Relaxed structures: Fd-3m YPt2(110) on F-43m BN(110)

2 cells of YPt2(110) on 9 of BN(110), with [001] along [1-1-4]; the film is strained by +0.4% and +0.4% in the plane and +0.0% along its normal. The learned potential PET-MAD placed the film on the substrate, for up to three pairs of terminations. DFT then relaxed up to 6 Å on each side of the interface, with the rest of the substrate held and the rest of the film rigid, and the same atoms of each slab alone.

The interface (99 B, 99 N, 40 Pt and 20 Y atoms), relaxed in r2SCAN+rVV10:
258
Lattice="2.5531 7.2211 0 -10.2122 3.6106 0 0 0 40.32" pbc="T T F"
N -6.383 2.765 6.97
N -3.83 2.765 6.97
N -1.277 2.765 6.97
N -8.936 6.375 6.97
N -6.383 6.375 6.97
N -3.83 6.375 6.97
N -1.277 6.375 6.97
N 1.276 6.375 6.97
N -6.383 9.986 6.97
B -7.66 3.421 7.189
B -5.107 3.421 7.189
B -2.554 3.421 7.189
B 0 3.421 7.189
B -7.66 7.031 7.189
B -5.107 7.031 7.189
B -2.554 7.031 7.189
B -0.001 7.031 7.189
B -7.66 10.642 7.189
N -2.553 0.923 8.21
N 0 0.923 8.21
B -3.83 1.801 8.193
B -1.277 1.801 8.193
N -7.66 4.534 8.21
N -5.106 4.534 8.21
N -2.553 4.534 8.21
N 0 4.534 8.21
B -8.936 5.412 8.193
B -6.383 5.412 8.193
B -3.83 5.412 8.193
B -1.277 5.412 8.193
B 1.276 5.412 8.193
N -7.66 8.144 8.21
N -5.106 8.144 8.21
N -2.553 8.144 8.21
B -6.383 9.022 8.193
B -3.83 9.022 8.193
N -6.383 2.706 9.518
N -3.83 2.706 9.518
N -1.277 2.706 9.518
B -7.659 3.607 9.534
B -5.106 3.607 9.534
B -2.553 3.607 9.534
B 0 3.607 9.534
N -8.936 6.317 9.518
N -6.383 6.317 9.518
N -3.83 6.317 9.518
N -1.277 6.317 9.518
N 1.276 6.317 9.518
B -7.659 7.217 9.534
B -5.106 7.217 9.534
B -2.553 7.217 9.534
B 0 7.217 9.534
N -6.383 9.928 9.518
B -7.659 10.828 9.534
N -2.553 0.903 10.786
N 0 0.903 10.786
B -3.83 1.805 10.786
B -1.276 1.805 10.786
N -7.659 4.513 10.786
N -5.106 4.513 10.786
N -2.553 4.513 10.786
N 0 4.513 10.786
B -8.936 5.416 10.786
B -6.383 5.416 10.786
B -3.83 5.416 10.786
B -1.277 5.416 10.786
B 1.277 5.416 10.786
N -7.659 8.124 10.786
N -5.106 8.124 10.786
N -2.553 8.124 10.786
B -6.383 9.026 10.786
B -3.83 9.026 10.786
B 0 0 12.063
N -6.383 2.708 12.063
N -3.83 2.708 12.063
N -1.277 2.708 12.063
B -7.659 3.611 12.063
B -5.106 3.611 12.063
B -2.553 3.611 12.063
B 0 3.611 12.063
N -8.936 6.319 12.063
N -6.383 6.319 12.063
N -3.83 6.319 12.063
N -1.276 6.319 12.063
N 1.277 6.319 12.063
B -7.659 7.221 12.063
B -5.106 7.221 12.063
B -2.553 7.221 12.063
B 0 7.221 12.063
N -6.383 9.929 12.063
N -2.553 0.903 13.339
N 0 0.903 13.339
B -3.83 1.805 13.339
B -1.276 1.805 13.339
N -7.659 4.513 13.339
N -5.106 4.513 13.339
N -2.553 4.513 13.339
N 0 4.513 13.339
B -8.936 5.416 13.339
B -6.383 5.416 13.339
B -3.83 5.416 13.339
B -1.277 5.416 13.339
B 1.277 5.416 13.339
N -7.659 8.124 13.339
N -5.106 8.124 13.339
N -2.553 8.124 13.339
B -6.383 9.026 13.339
B -3.83 9.026 13.339
B 0 0 14.616
N -6.383 2.708 14.616
N -3.83 2.708 14.616
N -1.277 2.708 14.616
B -7.659 3.611 14.616
B -5.106 3.611 14.616
B -2.553 3.611 14.616
B 0 3.611 14.616
N -8.936 6.319 14.616
N -6.383 6.319 14.616
N -3.83 6.319 14.616
N -1.276 6.319 14.616
N 1.277 6.319 14.616
B -7.659 7.221 14.616
B -5.106 7.221 14.616
B -2.553 7.221 14.616
B 0 7.221 14.616
N -6.383 9.929 14.616
N -2.553 0.903 15.892
N 0 0.903 15.892
B -3.83 1.805 15.892
B -1.276 1.805 15.892
N -7.659 4.513 15.892
N -5.106 4.513 15.892
N -2.553 4.513 15.892
N 0 4.513 15.892
B -8.936 5.416 15.892
B -6.383 5.416 15.892
B -3.83 5.416 15.892
B -1.277 5.416 15.892
B 1.277 5.416 15.892
N -7.659 8.124 15.892
N -5.106 8.124 15.892
N -2.553 8.124 15.892
B -6.383 9.026 15.892
B -3.83 9.026 15.892
B -7.662 3.603 17.131
B -5.094 3.595 17.141
N -6.381 2.702 17.159
N -3.825 2.699 17.163
N -1.28 2.703 17.158
B -2.55 3.606 17.164
B -0.002 3.607 17.162
N -8.936 6.325 17.165
N -6.382 6.317 17.151
N -3.828 6.319 17.176
N -1.277 6.322 17.173
N 1.279 6.315 17.174
B -7.66 7.22 17.161
B -5.103 7.21 17.16
B -2.554 7.222 17.185
B -0.001 7.211 17.163
B 2.553 7.219 17.161
N -6.375 9.928 17.16
N 0.005 0.919 18.449
N -7.668 4.542 18.417
N -5.102 4.519 18.433
B -6.384 5.377 18.421
B -3.842 1.79 18.48
B -1.28 1.788 18.475
N -2.549 4.531 18.469
N -0.003 4.527 18.456
B -8.956 5.44 18.487
B -3.818 5.419 18.49
B -1.273 5.419 18.476
B 1.285 5.384 18.476
N -5.104 8.134 18.476
N -2.556 8.132 18.473
N -0.014 8.125 18.481
N -7.644 8.152 18.468
B -6.368 9.023 18.468
B -3.827 9 18.458
B -7.648 3.49 19.428
B -5.105 3.469 19.479
B -2.538 3.469 19.582
B -0.032 3.49 19.614
N -6.4 6.315 19.561
B -7.667 7.106 19.608
B -5.142 7.066 19.599
B 0.027 7.063 19.576
B -7.627 10.743 19.591
N -1.293 2.72 19.678
N -6.397 2.801 19.694
N -3.858 2.775 19.72
N -3.847 6.319 19.735
N -8.956 6.384 19.707
N 1.302 6.361 19.695
N -6.324 10.004 19.705
N -1.253 6.321 19.766
B -2.564 7.207 19.802
Pt -1.259 4.752 21.39
Pt 1.793 7.44 21.537
Pt -2.624 8.671 21.456
Pt -6.595 6.76 21.585
Y -5.411 9.431 21.902
Y -3.85 6.148 22.091
Y 1.417 4.694 22.607
Pt -8.649 4.993 22.716
Pt -6.011 4.304 22.814
Pt -0.893 2.552 22.932
Pt -3.525 3.249 22.935
Y -0.781 7.334 22.861
Pt -0.467 0.202 24.114
Pt -5.606 1.993 24.102
Pt -1.7 4.812 24.055
Pt -6.858 6.583 24.111
Y -7.784 3.679 25.212
Y -4.574 4.797 25.308
Y 0.591 2.898 25.384
Y -2.646 2.051 25.467
Pt 0.248 6.01 25.468
Pt -2.271 7.029 25.491
Pt -4.867 7.808 25.5
Pt -7.398 8.796 25.467
Pt -0.447 0.206 26.763
Pt -5.553 2.011 26.763
Pt -1.723 4.719 26.763
Pt -6.83 6.524 26.763
Pt -1.085 2.463 28.112
Pt -3.638 3.365 28.112
Pt -6.191 4.268 28.112
Y 1.149 4.719 28.112
Pt -8.744 5.17 28.112
Y -3.957 6.524 28.112
Y -0.766 7.427 28.112
Y -5.872 9.232 28.112
Pt -0.443 0.216 29.477
Pt -5.549 2.021 29.477
Pt -1.727 4.71 29.475
Pt -6.833 6.516 29.475
Y -2.664 2.023 30.647
Y 0.515 2.894 30.648
Y -7.77 3.828 30.647
Y -4.591 4.699 30.648
Pt 0.196 6.063 30.744
Pt -2.351 6.981 30.745
Pt -4.91 7.869 30.744
Pt -7.458 8.786 30.745
Pt -1.637 4.979 32.418
Pt -6.743 6.784 32.418
Pt 2.01 7.167 32.421
Pt -3.096 8.972 32.421
Pt -1.075 2.467 33.02
Pt -3.634 3.351 33.022
Pt -6.181 4.272 33.02
Pt -8.74 5.156 33.022
Y 1.105 4.587 33.346
Y -4.002 6.393 33.346
Y -0.718 7.556 33.344
Y -5.824 9.362 33.344

The strained slab of Fd-3m YPt2(110) alone (40 Pt and 20 Y atoms), relaxed in r2SCAN+rVV10:
60
Lattice="2.5531 7.2211 0 -10.2122 3.6106 0 0 0 25.6" pbc="T T F"
Pt -1.664 4.99 6.902
Pt -6.77 6.795 6.902
Pt 1.916 6.993 6.901
Pt -3.19 8.798 6.901
Y 1.044 4.525 7.928
Y -4.062 6.331 7.928
Y -0.792 7.458 7.925
Y -5.898 9.263 7.925
Pt -1.152 2.378 8.153
Pt -3.703 3.285 8.153
Pt -6.258 4.183 8.153
Pt -8.809 5.09 8.153
Pt -1.798 4.6 9.463
Pt -6.905 6.405 9.463
Pt 2.057 7.379 9.463
Pt -3.05 9.184 9.463
Y -2.748 1.917 10.772
Y 0.451 2.84 10.772
Y -7.854 3.723 10.772
Y -4.655 4.645 10.772
Pt 0.128 5.991 10.76
Pt -2.426 6.891 10.761
Pt -4.978 7.796 10.76
Pt -7.532 8.697 10.761
Pt -1.786 4.635 12.106
Pt -6.892 6.441 12.106
Pt 2.043 7.343 12.106
Pt -3.063 9.149 12.106
Pt -1.148 2.379 13.455
Pt -3.701 3.281 13.455
Pt -6.254 4.184 13.455
Y 1.086 4.635 13.455
Pt -8.807 5.087 13.455
Y -4.02 6.441 13.455
Y -0.829 7.343 13.455
Y -5.935 9.149 13.455
Pt -1.79 4.627 14.818
Pt -6.896 6.432 14.818
Pt 2.047 7.354 14.819
Pt -3.059 9.159 14.819
Y -2.727 1.939 15.99
Y 0.453 2.81 15.99
Y -7.833 3.745 15.99
Y -4.654 4.616 15.99
Pt 0.133 5.979 16.087
Pt -2.414 6.897 16.088
Pt -4.973 7.785 16.087
Pt -7.52 8.703 16.088
Pt -1.7 4.895 17.76
Pt -6.806 6.7 17.76
Pt 1.948 7.083 17.764
Pt -3.159 8.888 17.764
Pt -1.138 2.383 18.363
Pt -3.697 3.267 18.364
Pt -6.244 4.188 18.363
Pt -8.803 5.072 18.364
Y 1.042 4.504 18.689
Y -4.064 6.309 18.689
Y -0.781 7.473 18.687
Y -5.887 9.278 18.687

The strained slab of Fd-3m YPt2(110) alone (40 Pt and 20 Y atoms), relaxed in r2SCAN+rVV10:
60
Lattice="2.5531 7.2211 0 -10.2122 3.6106 0 0 0 26.88" pbc="T T F"
Pt 1.332 4.655 6.971
Pt -3.781 6.462 6.971
Y -1.345 5.215 8.034
Y -6.452 7.018 8.039
Y 0.489 2.279 8.114
Y -4.619 4.084 8.115
Pt 0.84 7.367 8.412
Pt -1.688 8.259 8.411
Pt -4.268 9.165 8.412
Pt -6.797 10.056 8.411
Pt -2.254 2.642 9.103
Pt -7.365 4.438 9.109
Pt 1.459 5.032 9.521
Pt -3.634 6.834 9.521
Pt -0.481 3.698 10.836
Pt -3.043 4.555 10.835
Pt -5.587 5.507 10.828
Pt -8.148 6.363 10.829
Y -0.139 0.524 10.866
Y -5.244 2.328 10.866
Y -0.78 6.83 10.864
Y -5.887 8.636 10.865
Pt -2.385 2.268 12.078
Pt -7.489 4.078 12.08
Pt 1.461 5.02 12.142
Pt -3.647 6.825 12.142
Y 0.499 2.311 13.486
Y -4.607 4.116 13.486
Y -1.416 5.019 13.486
Y -6.522 6.824 13.486
Pt 0.818 7.276 13.486
Pt -1.735 8.178 13.486
Pt -4.288 9.081 13.486
Pt -6.841 9.983 13.486
Pt 1.447 4.992 14.766
Pt -3.659 6.798 14.766
Pt -2.393 2.255 14.904
Pt -7.499 4.06 14.904
Y -0.131 0.525 16.106
Y -5.237 2.33 16.106
Pt -0.468 3.663 16.116
Pt -3.02 4.556 16.117
Pt -5.574 5.468 16.116
Pt -8.126 6.361 16.117
Y -0.774 6.829 16.089
Y -5.88 8.634 16.089
Pt 1.459 5.022 17.401
Pt -3.647 6.828 17.401
Pt -2.261 2.628 17.847
Pt -7.367 4.433 17.847
Pt 0.829 7.342 18.534
Pt -1.7 8.235 18.533
Pt -4.277 9.147 18.534
Pt -6.806 10.04 18.533
Y 0.47 2.229 18.903
Y -4.636 4.034 18.903
Y -1.347 5.208 18.962
Y -6.453 7.014 18.962
Pt 1.316 4.624 19.956
Pt -3.79 6.429 19.956

The interface (99 B, 99 N, 40 Pt and 20 Y atoms), relaxed in r2SCAN+rVV10:
258
Lattice="2.5531 7.2211 0 -10.2122 3.6106 0 0 0 40.32" pbc="T T F"
N -6.383 2.765 6.662
N -3.83 2.765 6.662
N -1.277 2.765 6.662
N -8.936 6.375 6.662
N -6.383 6.375 6.662
N -3.83 6.375 6.662
N -1.277 6.375 6.662
N 1.276 6.375 6.662
N -6.383 9.986 6.662
B -7.66 3.421 6.882
B -5.107 3.421 6.882
B -2.554 3.421 6.882
B 0 3.421 6.882
B -7.66 7.031 6.882
B -5.107 7.031 6.882
B -2.554 7.031 6.882
B -0.001 7.031 6.882
B -7.66 10.642 6.882
N -2.553 0.923 7.903
N 0 0.923 7.903
B -3.83 1.801 7.885
B -1.277 1.801 7.885
N -7.66 4.534 7.903
N -5.106 4.534 7.903
N -2.553 4.534 7.903
N 0 4.534 7.903
B -8.936 5.412 7.885
B -6.383 5.412 7.885
B -3.83 5.412 7.885
B -1.277 5.412 7.885
B 1.276 5.412 7.885
N -7.66 8.144 7.903
N -5.106 8.144 7.903
N -2.553 8.144 7.903
B -6.383 9.022 7.885
B -3.83 9.022 7.885
N -6.383 2.706 9.21
N -3.83 2.706 9.21
N -1.277 2.706 9.21
B -7.659 3.607 9.226
B -5.106 3.607 9.226
B -2.553 3.607 9.226
B 0 3.607 9.226
N -8.936 6.317 9.21
N -6.383 6.317 9.21
N -3.83 6.317 9.21
N -1.277 6.317 9.21
N 1.276 6.317 9.21
B -7.659 7.217 9.226
B -5.106 7.217 9.226
B -2.553 7.217 9.226
B 0 7.217 9.226
N -6.383 9.928 9.21
B -7.659 10.828 9.226
N -2.553 0.903 10.479
N 0 0.903 10.479
B -3.83 1.805 10.479
B -1.276 1.805 10.479
N -7.659 4.513 10.479
N -5.106 4.513 10.479
N -2.553 4.513 10.479
N 0 4.513 10.479
B -8.936 5.416 10.479
B -6.383 5.416 10.479
B -3.83 5.416 10.479
B -1.277 5.416 10.479
B 1.277 5.416 10.479
N -7.659 8.124 10.479
N -5.106 8.124 10.479
N -2.553 8.124 10.479
B -6.383 9.026 10.479
B -3.83 9.026 10.479
B 0 0 11.755
N -6.383 2.708 11.755
N -3.83 2.708 11.755
N -1.277 2.708 11.755
B -7.659 3.611 11.755
B -5.106 3.611 11.755
B -2.553 3.611 11.755
B 0 3.611 11.755
N -8.936 6.319 11.755
N -6.383 6.319 11.755
N -3.83 6.319 11.755
N -1.276 6.319 11.755
N 1.277 6.319 11.755
B -7.659 7.221 11.755
B -5.106 7.221 11.755
B -2.553 7.221 11.755
B 0 7.221 11.755
N -6.383 9.929 11.755
N -2.553 0.903 13.032
N 0 0.903 13.032
B -3.83 1.805 13.032
B -1.276 1.805 13.032
N -7.659 4.513 13.032
N -5.106 4.513 13.032
N -2.553 4.513 13.032
N 0 4.513 13.032
B -8.936 5.416 13.032
B -6.383 5.416 13.032
B -3.83 5.416 13.032
B -1.277 5.416 13.032
B 1.277 5.416 13.032
N -7.659 8.124 13.032
N -5.106 8.124 13.032
N -2.553 8.124 13.032
B -6.383 9.026 13.032
B -3.83 9.026 13.032
B 0 0 14.308
N -6.383 2.708 14.308
N -3.83 2.708 14.308
N -1.277 2.708 14.308
B -7.659 3.611 14.308
B -5.106 3.611 14.308
B -2.553 3.611 14.308
B 0 3.611 14.308
N -8.936 6.319 14.308
N -6.383 6.319 14.308
N -3.83 6.319 14.308
N -1.276 6.319 14.308
N 1.277 6.319 14.308
B -7.659 7.221 14.308
B -5.106 7.221 14.308
B -2.553 7.221 14.308
B 0 7.221 14.308
N -6.383 9.929 14.308
N -2.553 0.903 15.585
N 0 0.903 15.585
B -3.83 1.805 15.585
B -1.276 1.805 15.585
N -7.659 4.513 15.585
N -5.106 4.513 15.585
N -2.553 4.513 15.585
N 0 4.513 15.585
B -8.936 5.416 15.585
B -6.383 5.416 15.585
B -3.83 5.416 15.585
B -1.277 5.416 15.585
B 1.277 5.416 15.585
N -7.659 8.124 15.585
N -5.106 8.124 15.585
N -2.553 8.124 15.585
B -6.383 9.026 15.585
B -3.83 9.026 15.585
B 0.004 3.598 16.845
N -8.933 6.313 16.846
B -7.656 7.206 16.827
B -2.561 7.21 16.84
B 0.003 7.209 16.84
B -7.649 10.821 16.834
N -6.381 2.714 16.86
N -3.827 2.712 16.856
N -1.275 2.712 16.86
B -7.655 3.607 16.871
B -5.105 3.614 16.875
B -2.561 3.611 16.867
N -6.383 6.312 16.861
N -3.833 6.313 16.875
N -1.275 6.307 16.854
N 1.278 6.312 16.856
B -5.108 7.223 16.87
N -6.383 9.923 16.855
N -2.547 0.915 18.145
N 0.007 0.918 18.121
B -3.836 1.788 18.146
B -8.918 5.384 18.133
B -1.275 5.385 18.149
N -7.678 8.135 18.129
N -5.109 8.142 18.135
N -2.546 8.137 18.118
B -3.847 9.025 18.147
B -1.27 1.801 18.157
N -7.655 4.509 18.168
N -5.105 4.546 18.208
N -2.554 4.527 18.186
N 0.012 4.515 18.167
B -6.384 5.41 18.189
B -3.822 5.426 18.214
B 1.276 5.408 18.152
B -6.377 9.011 18.161
B -7.67 7.044 19.137
B 0.006 3.432 19.247
B -2.527 7.075 19.175
B 0.011 7.092 19.213
B -7.623 10.727 19.21
N -3.85 2.707 19.332
B -2.574 3.46 19.343
N -6.401 2.69 19.406
N -1.26 2.736 19.383
B -7.696 3.51 19.427
B -5.122 3.492 19.373
N -8.922 6.322 19.393
N -1.243 6.348 19.367
N -6.396 6.413 19.394
N -3.78 6.437 19.449
N 1.287 6.395 19.39
B -5.091 7.198 19.398
N -6.428 9.928 19.393
Pt -8.809 4.873 21.202
Y -3.625 8.393 21.349
Pt -3.583 3.288 21.474
Pt -6.218 4.059 21.511
Y -1.672 5.512 21.521
Y -6.517 6.907 21.649
Pt -1.165 2.07 21.704
Y 1.801 6.263 21.651
Pt 0.741 3.731 22.521
Pt -0.757 8 22.581
Pt -4.354 5.367 22.838
Pt -5.72 10.1 22.819
Pt -4.91 7.758 24.006
Y -5.266 2.665 24.144
Y -2.085 3.582 24.127
Pt 0.149 5.875 24.112
Pt -7.523 8.472 24.125
Y -0.302 0.925 24.17
Pt -2.454 6.682 24.208
Y -7.322 5.318 24.257
Pt 0.715 3.572 25.397
Pt -0.56 8.122 25.417
Pt -4.473 5.528 25.509
Pt -5.677 9.837 25.51
Pt -1.213 2.249 26.791
Pt -3.766 3.151 26.791
Pt -6.319 4.054 26.791
Pt -8.872 4.957 26.791
Y -1.532 5.408 26.791
Y 1.659 6.311 26.791
Y -6.638 7.213 26.791
Y -3.447 8.116 26.791
Pt 0.702 3.603 28.14
Pt -4.404 5.408 28.14
Pt -0.575 8.116 28.14
Pt -5.681 9.921 28.14
Y -0.264 0.877 29.486
Y -5.37 2.682 29.486
Y -2.166 3.622 29.484
Y -7.272 5.427 29.484
Pt 0.053 5.855 29.464
Pt -2.495 6.772 29.467
Pt -5.053 7.661 29.464
Pt -7.601 8.578 29.467
Pt 0.699 3.589 30.765
Pt -4.408 5.394 30.765
Pt -0.567 8.125 30.769
Pt -5.673 9.931 30.769
Pt -1.217 2.258 32.066
Pt -3.773 3.15 32.062
Pt -6.323 4.063 32.066
Pt -8.879 4.955 32.062
Y -1.583 5.286 32.42
Y 1.699 6.449 32.43
Y -6.689 7.091 32.42
Y -3.407 8.255 32.43
Pt 0.812 3.946 33.335
Pt -4.294 5.751 33.335
Pt -0.702 7.79 33.344
Pt -5.808 9.596 33.344

The strained slab of Fd-3m YPt2(110) alone (40 Pt and 20 Y atoms), relaxed in r2SCAN+rVV10:
60
Lattice="2.5531 7.2211 0 -10.2122 3.6106 0 0 0 25.6" pbc="T T F"
Y -0.524 5.441 6.951
Y -5.63 7.246 6.951
Y -2.344 8.42 6.951
Y -7.45 10.225 6.951
Pt -0.155 2.441 7.171
Pt -2.723 3.3 7.171
Pt -5.261 4.246 7.172
Pt -7.83 5.105 7.171
Pt -2.124 0.824 7.892
Pt -7.231 2.629 7.892
Pt -3.239 5.795 7.892
Pt -8.345 7.601 7.892
Pt 0.922 5.949 9.512
Pt -1.538 7.116 9.511
Pt -4.184 7.754 9.512
Pt -6.644 8.921 9.512
Y -4.324 2.921 9.596
Y -1.161 3.741 9.596
Y -9.43 4.726 9.596
Y -6.268 5.547 9.596
Pt -2.041 1.069 10.764
Pt -7.147 2.874 10.764
Pt -3.328 5.552 10.764
Pt -8.434 7.357 10.764
Pt -0.147 2.413 12.147
Pt -2.7 3.316 12.147
Pt -5.253 4.219 12.147
Pt -7.806 5.121 12.147
Y -0.466 5.573 12.147
Y -5.572 7.378 12.147
Y -2.381 8.281 12.147
Y -7.487 10.086 12.147
Pt -2.062 1.059 13.496
Pt -7.168 2.865 13.496
Pt -3.338 5.573 13.496
Pt -8.444 7.378 13.496
Y -4.304 2.847 14.841
Y -1.1 3.787 14.84
Y -9.41 4.652 14.841
Y -6.206 5.592 14.84
Pt 1.119 6.02 14.819
Pt -1.429 6.937 14.822
Pt -3.987 7.825 14.819
Pt -6.535 8.742 14.822
Pt -2.054 1.069 16.124
Pt -7.16 2.874 16.124
Pt -3.342 5.559 16.121
Pt -8.448 7.364 16.121
Pt -0.151 2.422 17.421
Pt -2.707 3.314 17.418
Pt -5.257 4.227 17.421
Pt -7.813 5.12 17.418
Y -0.517 5.45 17.776
Y -5.623 7.255 17.776
Y -2.341 8.419 17.786
Y -7.447 10.225 17.786
Pt -3.228 5.916 18.69
Pt -8.335 7.721 18.69
Pt 0.364 7.955 18.699
Pt -4.742 9.76 18.699
